Relaxed structures from a DFT study of a Ga dangling bond (backed by two As and one O) near the interface of Al2O3 on cation-terminated In0.5Ga0.5As(001)

They can include metastable forms and reference structures, such as a clean host or a free molecule. Learned potentials proposed many of the starting structures, and made any amorphous part.

A reaction's end (Al58As48Ga28H2In28O98), relaxed in r2SCAN:
262
Lattice="11.849 0 0 0 11.7451 0 0.4268 0.5867 31.418" pbc="T T T"
In 6.544 5.634 0.022
In 0.476 0.113 0.066
Ga 9.11 3.141 0.106
O 7.894 10.6 0.136
Ga 2.679 3.319 0.238
In 11.449 6.614 0.278
In 6.152 0.072 0.461
Ga 2.928 9.177 0.866
Ga 8.996 9.284 0.855
As 4.402 4.751 1.512
As 7.668 1.821 1.661
As 10.278 4.721 1.661
As 7.556 7.476 1.744
As 1.705 1.675 1.822
As 1.568 7.475 1.833
As 10.57 10.788 1.887
As 4.444 10.641 2.007
In 0.08 3.232 3.115
In 5.947 3.285 3.076
Ga 9.046 0.38 3.224
Ga 3.132 6.093 3.188
Ga 8.909 6.088 3.241
In 6.028 8.978 3.28
In 0.108 9.128 3.318
Ga 3.033 0.365 3.393
As 1.719 4.648 4.63
As 7.665 10.555 4.62
As 4.49 1.815 4.715
As 10.341 1.855 4.704
As 7.547 4.647 4.687
As 4.364 7.607 4.723
As 10.322 7.586 4.672
As 1.714 10.564 4.787
In 6.069 0.264 6.126
In 0.126 6.143 6.109
Ga 8.989 9.092 6.128
In 11.92 0.33 6.156
Ga 3.071 3.237 6.155
Ga 8.956 3.248 6.167
In 6.006 6.158 6.165
Ga 3.06 9.099 6.216
As 1.701 1.776 7.619
As 7.63 1.752 7.623
As 4.416 4.695 7.635
As 10.353 4.702 7.602
As 1.684 7.619 7.627
As 7.611 7.65 7.61
As 4.452 10.574 7.623
As 10.338 10.567 7.603
Ga 3.071 0.299 9.068
Ga 8.994 0.289 9.08
In 6.04 3.235 9.084
In 11.942 3.234 9.092
Ga 3.056 6.164 9.082
Ga 8.996 6.178 9.054
In 6.02 9.104 9.11
In 11.928 9.098 9.076
As 4.44 1.766 10.53
As 1.674 4.736 10.546
As 7.64 4.728 10.542
As 10.355 7.607 10.547
As 1.684 10.577 10.522
As 7.627 10.585 10.549
As 10.362 1.744 10.563
As 4.43 7.599 10.559
Ga 3.076 3.268 11.943
In 6.064 0.345 12.019
In 11.961 0.278 12.048
Ga 9.014 3.261 11.997
Ga 3.02 9.071 11.956
Ga 8.97 9.073 11.971
In 6.057 6.173 12.065
In 11.944 6.172 12.075
As 4.418 10.535 13.342
As 1.728 1.839 13.413
As 10.332 10.491 13.446
As 7.629 1.871 13.483
As 4.423 4.681 13.47
As 10.359 4.684 13.545
As 1.673 7.679 13.536
As 7.66 7.66 13.525
Ga 3.124 0.316 14.734
Ga 8.962 0.278 14.799
Ga 3.072 6.16 14.913
In 6.006 9.18 14.894
In 6.008 3.29 15.041
In 12.039 3.268 14.997
Ga 8.97 6.135 15.028
In 11.809 9.019 15.054
As 1.646 10.72 16.178
As 10.634 1.41 16.273
As 4.536 1.512 16.328
As 7.482 10.808 16.308
As 4.498 7.606 16.369
As 7.697 4.641 16.517
As 1.799 4.737 16.48
As 10.372 7.473 16.659
H 9.766 2.402 17.042
Ga 2.893 9.066 17.402
Ga 8.761 9.146 17.503
Ga 3.088 2.925 17.625
In 6.415 6.481 17.762
In 0.55 0.422 18.078
O 1.523 8.006 18.145
In 6.098 0.433 18.308
In 0.468 6.198 18.274
O 7.373 8.198 18.382
O 1.633 2.144 18.586
Ga 8.861 3.14 18.674
O 4.354 3.327 18.95
O 7.85 1.459 19.016
O 2.793 10.038 19.089
O 8.752 10.181 19.139
O 3.384 6.015 19.506
O 4.316 0.707 19.609
Al 1.357 8.969 19.592
O 5.723 10.256 19.683
O 0.721 4.641 19.75
Al 4.605 4.842 19.776
O 6.09 5.842 19.776
Al 7.221 9.312 19.763
O 11.52 9.366 19.849
O 11.645 11.8 19.964
Al 1.156 2.975 20.068
Al 10.196 10.658 20.142
Al 4.039 10.79 20.144
O 11.807 6.983 20.466
Al 4.372 2.242 20.589
Al 7.997 1.417 20.816
O 11.472 2.519 20.823
O 6.269 2.183 20.948
O 2.29 8.314 20.946
Al 3.122 6.806 20.99
O 2.607 2.943 21.087
O 9.585 0.483 21.167
Al 0.471 5.53 21.239
O 7.218 8.216 21.196
Al 11.025 8.355 21.345
O 4.774 4.031 21.373
Al 6.223 6.716 21.35
O 9.614 9.549 21.426
O 8.575 3.087 21.501
Al 11.431 0.866 21.667
O 3.207 10.613 21.801
Al 6.682 3.69 21.933
Al 10.309 3.296 21.955
O 2.138 5.662 21.986
O 4.574 6.926 21.983
O 7.342 11.899 21.98
O 4.298 1.199 22.195
O 10.978 4.918 22.233
O 1.266 0.927 22.398
Al 3.081 4.084 22.437
O 6.942 5.439 22.359
O 9.92 7.396 22.476
Al 8.516 8.555 22.501
O 0.365 9.053 22.532
Al 2.181 9.24 22.467
Al 5.978 1.085 22.643
Al 9.002 11.484 22.847
Al 2.879 12.084 22.842
O 10.886 11.446 23.069
O 11.026 2.309 23.247
O 6.526 2.699 23.387
Al 10.3 6.035 23.498
O 1.626 3.746 23.613
O 2.907 8.096 23.636
O 4.181 4.745 23.696
O 8.579 9.954 23.69
Al 1.075 2.057 23.808
Al 3.835 6.556 23.803
O 7.627 7.683 23.835
Al 11.836 10.221 23.832
O 8.844 1.172 23.97
Al 7.288 5.986 24.047
O 1.826 10.337 24.07
O 8.97 5.17 24.237
O 6.169 0.464 24.405
O 2.811 1.276 24.378
O 11.778 6.358 24.444
Al 7.337 1.776 24.629
Al 1.208 5.106 24.735
O 5.309 6.803 24.732
Al 10.332 1.67 24.908
Al 8.196 8.925 25.108
Al 2.431 8.978 25.1
O 12.111 1.455 25.245
Al 5.059 4.637 25.244
O 11.047 9.544 25.247
O 6.82 4.779 25.253
O 2.658 5.936 25.254
O 6.375 9.536 25.397
O 9.495 7.551 25.558
Al 8.557 4.137 25.714
Al 11.429 7.762 25.712
O 10.257 3.352 25.784
Al 3.715 1.449 25.898
Al 5.42 8.148 25.897
Al 6.092 11.211 25.872
O 4.65 3.013 25.971
O 7.847 2.519 26.091
O 1.272 8.308 26.214
O 3.754 8.749 26.22
O 1.058 4.298 26.315
O 9.768 12.233 26.279
O 4.587 11.787 26.561
O 8.612 9.688 26.703
Al 10.305 10.497 26.706
Al 0.76 1.044 26.852
O 4.558 5.35 26.907
Al 2.644 5.099 27.026
O 2.415 1.484 27.137
Al 11.439 3.66 27.094
Al 9.399 6.642 27.064
O 11.164 6.56 27.058
O 6.595 7.461 27.084
O 12.119 11.167 27.066
O 6.966 12.042 27.214
O 8.748 5.031 27.262
Al 8.48 1.265 27.377
Al 2.622 8.09 27.602
Al 4.882 3.654 27.742
O 11.566 2.064 27.875
O 1.94 6.446 27.987
Al 7.647 8.825 28.043
Al 5.622 6.322 28.132
O 3.129 3.805 28.215
O 10.838 9.446 28.218
O 4.186 7.55 28.411
O 6.07 9.701 28.441
Al 5.432 12.095 28.366
O 4.937 2.083 28.475
O 6.293 4.603 28.48
Al 12.131 6.199 28.457
O 8.883 7.454 28.474
O 8.833 2.653 28.552
Al 12.227 10.412 28.627
Al 8.038 4.208 28.729
O 11.766 4.489 28.691
O 1.976 9.519 28.692
Al 3.103 1.95 28.769
O 9.252 12.036 28.823
Al 10.565 1.413 29.234
O 3.728 11.898 29.161
Al 5.207 8.558 29.436
Al 10.008 8.468 29.468
O 8.448 9.49 29.53
O 6.205 7.109 29.746
O 11.45 7.18 29.685
O 11.763 11.771 29.723
Al 3.037 10.467 29.77
Al 8.09 11.149 29.796
O 6.534 12.017 29.838
O 1.737 2.131 29.923
Al 0.653 3.535 30.027
O 8.345 4.748 30.438
O 10.907 2.676 30.577
O 4.193 9.374 30.59
H 4.144 3.261 30.683
O 1.505 4.657 31.065
O 10.479 8.818 31.183
O 2.146 10.773 31.253

A reaction's end (Al58As48Ga28H2In28O98), relaxed in r2SCAN:
262
Lattice="11.849 0 0 0 11.7451 0 0.4268 0.5867 31.418" pbc="T T T"
In 6.543 5.631 0.019
In 0.475 0.112 0.062
Ga 9.11 3.138 0.105
O 7.892 10.598 0.137
Ga 2.675 3.315 0.237
In 11.451 6.611 0.276
In 6.151 0.071 0.46
Ga 2.928 9.174 0.865
Ga 8.995 9.281 0.852
As 4.401 4.748 1.511
As 7.668 1.819 1.662
As 10.278 4.719 1.661
As 7.555 7.473 1.742
As 1.703 1.672 1.823
As 1.568 7.472 1.834
As 10.569 10.786 1.886
As 4.444 10.639 2.007
In 0.08 3.232 3.113
In 5.947 3.284 3.074
Ga 9.046 0.377 3.222
Ga 3.134 6.092 3.186
Ga 8.909 6.086 3.239
In 6.029 8.976 3.276
In 0.108 9.127 3.316
Ga 3.033 0.363 3.392
As 1.72 4.647 4.629
As 7.665 10.552 4.619
As 4.49 1.814 4.713
As 10.341 1.854 4.701
As 7.546 4.646 4.686
As 4.364 7.606 4.722
As 10.323 7.584 4.669
As 1.714 10.563 4.787
In 6.068 0.261 6.122
In 0.128 6.144 6.106
Ga 8.989 9.088 6.124
In 11.921 0.332 6.153
Ga 3.073 3.236 6.153
Ga 8.956 3.245 6.163
In 6.007 6.157 6.163
Ga 3.062 9.099 6.215
As 1.705 1.775 7.619
As 7.627 1.751 7.62
As 4.417 4.695 7.635
As 10.355 4.699 7.597
As 1.686 7.618 7.627
As 7.612 7.648 7.61
As 4.453 10.574 7.625
As 10.339 10.567 7.596
Ga 8.999 6.171 9.046
Ga 3.074 0.3 9.069
Ga 8.988 0.282 9.073
In 6.04 3.234 9.084
In 11.947 3.237 9.086
Ga 3.06 6.166 9.081
In 6.023 9.104 9.11
In 11.934 9.107 9.069
As 10.363 1.741 10.548
As 4.447 1.763 10.538
As 1.677 4.736 10.547
As 7.644 4.724 10.541
As 10.351 7.616 10.53
As 1.688 10.58 10.525
As 4.433 7.599 10.56
As 7.626 10.585 10.552
Ga 3.089 3.273 11.943
In 6.077 0.348 12.035
In 11.935 0.262 12.038
Ga 9.003 3.232 11.984
Ga 3.026 9.073 11.958
Ga 8.973 9.073 11.972
In 6.058 6.168 12.065
In 11.949 6.202 12.05
As 4.418 10.537 13.346
As 1.733 1.804 13.402
As 7.65 1.86 13.505
As 4.435 4.676 13.482
As 10.336 4.709 13.516
As 1.685 7.679 13.54
As 7.663 7.653 13.522
As 10.338 10.478 13.451
Ga 3.134 0.303 14.767
Ga 9.013 0.282 14.836
In 0.415 3.546 14.807
Ga 3.118 6.191 14.92
In 6.012 9.177 14.89
Ga 8.966 6.146 15.05
In 6.036 3.293 15.057
In 11.83 9.033 15.058
H 11.058 2.48 16.075
As 1.628 10.745 16.198
As 4.552 1.512 16.332
As 7.471 10.805 16.301
As 4.516 7.623 16.388
As 7.729 4.632 16.545
As 1.862 4.806 16.545
As 10.14 1.411 16.727
As 10.375 7.491 16.655
Ga 2.886 9.078 17.405
Ga 8.751 9.152 17.506
Ga 3.089 2.897 17.635
In 6.432 6.471 17.781
In 0.439 0.461 18.05
O 1.515 8.018 18.147
In 6.099 0.418 18.326
In 0.411 6.234 18.313
O 7.377 8.195 18.394
Ga 8.993 3.009 18.493
O 1.603 2.144 18.56
O 7.834 1.42 19.019
O 4.347 3.326 18.951
O 2.805 10.037 19.093
O 8.756 10.181 19.14
O 3.382 6.019 19.502
O 4.315 0.708 19.613
Al 1.359 8.996 19.59
O 0.718 4.638 19.742
O 5.724 10.254 19.693
Al 4.597 4.841 19.78
O 6.081 5.843 19.782
Al 7.225 9.312 19.774
O 11.511 9.347 19.845
O 11.668 11.774 19.986
Al 1.148 2.97 20.057
Al 10.198 10.655 20.152
Al 4.041 10.792 20.153
O 11.778 6.961 20.466
Al 4.373 2.245 20.594
Al 7.999 1.435 20.807
O 11.472 2.512 20.824
O 2.27 8.311 20.945
O 6.266 2.192 20.953
Al 3.112 6.807 20.987
O 2.598 2.937 21.078
O 9.587 0.484 21.165
Al 0.464 5.513 21.24
O 7.213 8.215 21.205
Al 11.018 8.347 21.345
O 4.758 4.033 21.376
Al 6.216 6.716 21.356
O 9.608 9.542 21.427
O 8.567 3.084 21.536
Al 11.435 0.859 21.667
O 3.204 10.608 21.806
Al 6.711 3.687 21.936
Al 10.302 3.287 21.953
O 2.13 5.658 21.981
O 4.564 6.926 21.982
O 7.344 11.911 21.979
O 4.297 1.197 22.196
O 10.974 4.909 22.238
O 1.266 0.922 22.405
Al 3.08 4.081 22.43
O 6.936 5.441 22.366
O 9.915 7.392 22.481
Al 8.513 8.554 22.507
O 0.355 9.049 22.532
Al 2.173 9.237 22.468
Al 5.978 1.093 22.641
Al 8.995 11.492 22.847
Al 2.878 12.082 22.844
O 10.88 11.445 23.073
O 11.027 2.307 23.25
O 6.517 2.705 23.395
Al 10.296 6.028 23.498
O 1.626 3.743 23.612
O 2.899 8.091 23.635
O 4.174 4.744 23.699
O 8.576 9.957 23.691
Al 1.07 2.056 23.807
Al 3.833 6.554 23.803
O 7.626 7.686 23.843
Al 11.828 10.217 23.832
O 8.841 1.174 23.977
Al 7.278 5.991 24.055
O 1.817 10.329 24.072
O 8.963 5.174 24.245
O 6.165 0.466 24.407
O 2.81 1.27 24.382
O 11.774 6.354 24.446
Al 7.332 1.779 24.632
Al 1.206 5.103 24.734
O 5.31 6.807 24.727
Al 10.331 1.669 24.907
Al 8.195 8.929 25.111
Al 2.425 8.972 25.1
O 12.11 1.458 25.249
Al 5.057 4.622 25.241
O 11.043 9.542 25.25
O 6.815 4.778 25.259
O 2.653 5.937 25.257
O 6.373 9.537 25.401
O 9.492 7.554 25.564
Al 8.552 4.136 25.716
Al 11.424 7.759 25.712
O 10.252 3.351 25.786
Al 3.712 1.442 25.899
Al 5.418 8.148 25.895
Al 6.091 11.213 25.872
O 4.648 3.005 25.974
O 7.842 2.519 26.097
O 1.267 8.305 26.218
O 3.751 8.746 26.219
O 1.056 4.296 26.315
O 9.768 12.233 26.282
O 4.586 11.783 26.567
O 8.609 9.689 26.708
Al 10.304 10.496 26.708
Al 0.758 1.042 26.853
O 4.556 5.345 26.903
Al 2.642 5.097 27.024
O 2.413 1.479 27.14
Al 11.437 3.658 27.093
Al 9.396 6.639 27.066
O 11.161 6.555 27.059
O 6.592 7.46 27.084
O 12.117 11.166 27.067
O 6.964 12.041 27.217
O 8.745 5.028 27.265
Al 8.479 1.262 27.377
Al 2.619 8.087 27.601
Al 4.88 3.651 27.742
O 11.566 2.063 27.879
O 1.939 6.443 27.989
Al 7.645 8.823 28.045
Al 5.62 6.318 28.128
O 3.126 3.803 28.215
O 10.836 9.444 28.22
O 4.184 7.547 28.41
O 6.07 9.698 28.447
Al 5.43 12.093 28.367
O 4.935 2.082 28.48
O 6.291 4.6 28.48
Al 12.129 6.196 28.456
O 8.88 7.451 28.477
O 8.837 2.649 28.557
Al 12.225 10.411 28.628
Al 8.036 4.203 28.729
O 11.764 4.487 28.692
O 1.974 9.516 28.694
Al 3.101 1.947 28.77
O 9.249 12.032 28.825
Al 10.559 1.415 29.233
O 3.727 11.896 29.165
Al 5.205 8.553 29.436
Al 10.007 8.466 29.468
O 8.447 9.486 29.535
O 6.202 7.104 29.746
O 11.449 7.176 29.685
O 11.76 11.771 29.723
Al 3.035 10.464 29.77
Al 8.087 11.146 29.796
O 6.532 12.015 29.84
O 1.738 2.13 29.927
Al 0.651 3.532 30.026
O 8.342 4.744 30.44
O 10.906 2.675 30.58
O 4.19 9.37 30.591
H 4.146 3.261 30.686
O 1.502 4.654 31.067
O 10.48 8.815 31.184
O 2.144 10.771 31.254

A reaction's end (Al58As48Ga28H2In28O98), relaxed in r2SCAN:
262
Lattice="11.849 0 0 0 11.7451 0 0.4268 0.5867 31.418" pbc="T T T"
In 6.542 5.634 0.026
In 0.467 0.122 0.063
Ga 9.107 3.145 0.109
O 7.893 10.61 0.135
Ga 2.672 3.32 0.242
In 11.454 6.605 0.278
In 6.147 0.072 0.463
Ga 8.991 9.284 0.847
Ga 2.916 9.18 0.862
As 4.4 4.745 1.509
As 7.664 1.82 1.66
As 10.274 4.718 1.663
As 7.553 7.475 1.74
As 1.697 1.671 1.821
As 1.566 7.471 1.831
As 10.564 10.785 1.885
As 4.438 10.635 2.006
In 0.066 3.22 3.117
In 5.938 3.274 3.076
Ga 9.036 0.369 3.22
Ga 3.127 6.085 3.183
Ga 8.899 6.081 3.241
In 6.017 8.965 3.278
In 0.097 9.117 3.315
Ga 3.023 0.353 3.392
As 1.713 4.633 4.621
As 7.657 10.539 4.614
As 4.481 1.8 4.713
As 10.327 1.838 4.703
As 7.539 4.633 4.685
As 4.356 7.59 4.722
As 10.316 7.571 4.67
As 1.704 10.548 4.785
In 6.056 0.24 6.121
Ga 3.057 3.217 6.149
In 0.117 6.118 6.103
Ga 8.975 9.072 6.123
In 11.901 0.306 6.153
Ga 8.941 3.226 6.168
In 5.992 6.134 6.165
Ga 3.045 9.075 6.214
As 7.615 1.724 7.622
As 1.682 1.753 7.61
As 4.402 4.667 7.633
As 10.346 4.674 7.595
As 1.672 7.587 7.625
As 7.6 7.626 7.604
As 4.44 10.549 7.616
As 10.325 10.538 7.602
Ga 8.986 6.148 9.04
Ga 3.047 0.269 9.052
Ga 8.975 0.254 9.081
In 6.014 3.196 9.085
In 11.924 3.202 9.093
Ga 3.041 6.128 9.084
In 6.003 9.071 9.103
In 11.907 9.056 9.073
As 4.399 1.73 10.526
As 7.631 4.691 10.517
As 10.335 7.566 10.548
As 1.676 10.53 10.503
As 7.603 10.546 10.549
As 10.348 1.704 10.56
As 1.66 4.697 10.554
As 4.417 7.562 10.556
In 6.012 0.294 12.002
Ga 3.045 3.221 11.966
Ga 8.987 3.222 11.982
In 6.056 6.132 12.043
Ga 3.007 9.034 11.954
Ga 8.944 9.027 11.974
In 11.946 11.959 12.027
In 11.925 6.13 12.076
As 1.711 1.742 13.423
As 7.572 1.829 13.434
As 4.405 10.472 13.362
As 10.297 10.46 13.43
As 4.433 4.642 13.457
As 10.355 4.619 13.532
As 7.632 7.609 13.537
As 1.653 7.651 13.54
Ga 8.946 0.293 14.769
Ga 3.102 11.973 14.772
Ga 3.111 6.152 14.878
In 5.981 9.121 14.938
In 11.938 3.079 14.991
In 6.018 3.251 15.039
Ga 8.944 6.051 15.001
In 11.744 8.976 15.03
As 1.553 10.675 16.206
As 4.566 1.432 16.321
As 10.173 1.694 16.345
As 1.886 4.535 16.297
As 7.502 10.759 16.292
As 4.444 7.582 16.44
As 7.705 4.588 16.548
As 10.351 7.4 16.637
H 11.005 0.617 17.011
Ga 2.79 9.03 17.497
Ga 8.783 9.127 17.533
Ga 3.154 2.845 17.632
In 6.434 6.469 17.762
In 0.531 5.965 17.924
O 1.465 7.869 18.204
In 6.147 0.409 18.299
Ga 9.075 2.972 18.427
O 7.385 8.188 18.406
O 1.69 2.088 18.615
In 1.291 11.756 18.575
O 4.39 3.344 18.942
O 7.878 1.419 18.993
O 2.823 10.206 19.035
O 8.756 10.178 19.169
O 3.431 6.042 19.507
O 4.319 0.735 19.621
O 0.716 4.718 19.691
O 5.74 10.264 19.702
Al 4.639 4.857 19.772
O 6.123 5.857 19.787
Al 0.972 8.414 19.764
Al 7.231 9.32 19.773
O 11.336 9.317 19.846
Al 1.168 3.025 20.029
O 11.765 11.737 20.107
Al 10.186 10.725 20.165
Al 4.085 10.812 20.166
Al 4.405 2.277 20.591
O 11.896 7.13 20.658
Al 8.036 1.473 20.783
O 11.514 2.559 20.813
O 6.3 2.217 20.936
O 2.346 8.367 20.891
Al 3.181 6.844 20.987
O 9.637 0.551 21.14
O 2.614 2.998 21.064
Al 0.509 5.566 21.22
O 7.227 8.248 21.22
O 4.793 4.057 21.373
Al 6.25 6.731 21.354
O 8.593 3.129 21.516
Al 10.923 8.47 21.478
O 9.562 9.709 21.548
Al 11.471 0.915 21.706
O 3.25 10.652 21.814
Al 10.329 3.334 21.924
Al 6.749 3.714 21.924
O 2.171 5.695 21.959
O 4.61 6.967 21.995
O 7.382 11.934 21.951
O 4.327 1.244 22.198
O 10.98 4.98 22.184
O 1.307 0.969 22.421
Al 3.107 4.119 22.423
O 6.97 5.468 22.369
Al 2.199 9.29 22.43
O 9.859 7.463 22.509
O 0.373 9.156 22.522
Al 6.017 1.12 22.622
Al 8.445 8.629 22.564
Al 9.024 11.485 22.827
Al 2.918 12.124 22.861
O 10.9 11.513 23.118
O 11.055 2.356 23.228
O 6.552 2.729 23.38
Al 10.304 6.068 23.479
O 1.639 3.797 23.601
O 2.897 8.125 23.607
O 4.19 4.781 23.696
Al 1.11 2.106 23.817
Al 3.838 6.589 23.808
O 8.539 10.008 23.758
O 8.864 1.199 23.946
O 7.599 7.721 23.879
Al 11.875 10.3 23.865
Al 7.302 6.013 24.058
O 1.859 10.382 24.074
O 8.986 5.207 24.239
O 6.19 0.487 24.39
O 2.839 1.329 24.387
O 11.779 6.398 24.423
Al 7.363 1.797 24.615
Al 1.213 5.147 24.731
O 5.301 6.826 24.753
Al 10.35 1.683 24.879
Al 2.439 9 25.084
O 12.13 1.485 25.238
Al 5.073 4.675 25.244
Al 8.184 8.957 25.157
O 11.057 9.579 25.244
O 6.835 4.808 25.259
O 2.66 5.978 25.251
O 6.37 9.564 25.43
O 9.497 7.59 25.574
Al 8.574 4.156 25.709
Al 11.43 7.798 25.711
O 10.271 3.372 25.767
Al 3.731 1.488 25.909
Al 5.422 8.171 25.917
Al 6.099 11.248 25.864
O 4.663 3.05 25.972
O 7.859 2.54 26.082
O 1.277 8.336 26.201
O 3.755 8.777 26.21
O 9.779 0.51 26.266
O 1.066 4.329 26.305
O 4.597 11.82 26.56
O 8.619 9.716 26.737
Al 10.31 10.524 26.712
Al 0.769 1.07 26.85
O 4.563 5.379 26.91
Al 2.653 5.127 27.024
O 11.176 6.581 27.049
O 2.423 1.511 27.14
Al 11.446 3.682 27.083
Al 9.41 6.662 27.07
O 6.613 7.481 27.09
O 12.125 11.194 27.062
O 6.972 12.069 27.211
O 8.767 5.046 27.26
Al 8.491 1.283 27.365
Al 2.628 8.12 27.593
Al 4.89 3.682 27.74
O 11.571 2.088 27.869
O 1.949 6.476 27.981
Al 5.634 6.342 28.133
Al 7.66 8.839 28.067
O 3.135 3.833 28.214
O 10.854 9.46 28.216
Al 12.141 6.219 28.45
O 4.199 7.581 28.395
Al 5.442 12.126 28.367
O 4.941 2.111 28.473
O 8.851 2.666 28.545
O 6.307 4.622 28.472
O 8.896 7.466 28.486
O 6.092 9.715 28.469
Al 12.237 10.436 28.623
Al 8.051 4.221 28.724
O 11.776 4.509 28.683
O 1.987 9.546 28.682
Al 3.108 1.976 28.774
O 9.258 12.047 28.811
Al 10.561 1.439 29.223
O 3.74 11.922 29.164
Al 5.212 8.572 29.443
Al 10.027 8.483 29.473
O 8.471 9.505 29.545
O 11.464 7.193 29.683
O 11.762 11.794 29.715
O 6.202 7.117 29.752
Al 3.045 10.489 29.767
Al 8.097 11.165 29.793
O 6.545 12.044 29.835
O 1.737 2.148 29.92
Al 0.651 3.55 30.024
O 8.346 4.753 30.437
O 10.906 2.693 30.572
O 4.189 9.386 30.59
H 4.135 3.257 30.684
O 1.503 4.668 31.068
O 10.489 8.818 31.191
O 2.143 10.786 31.246
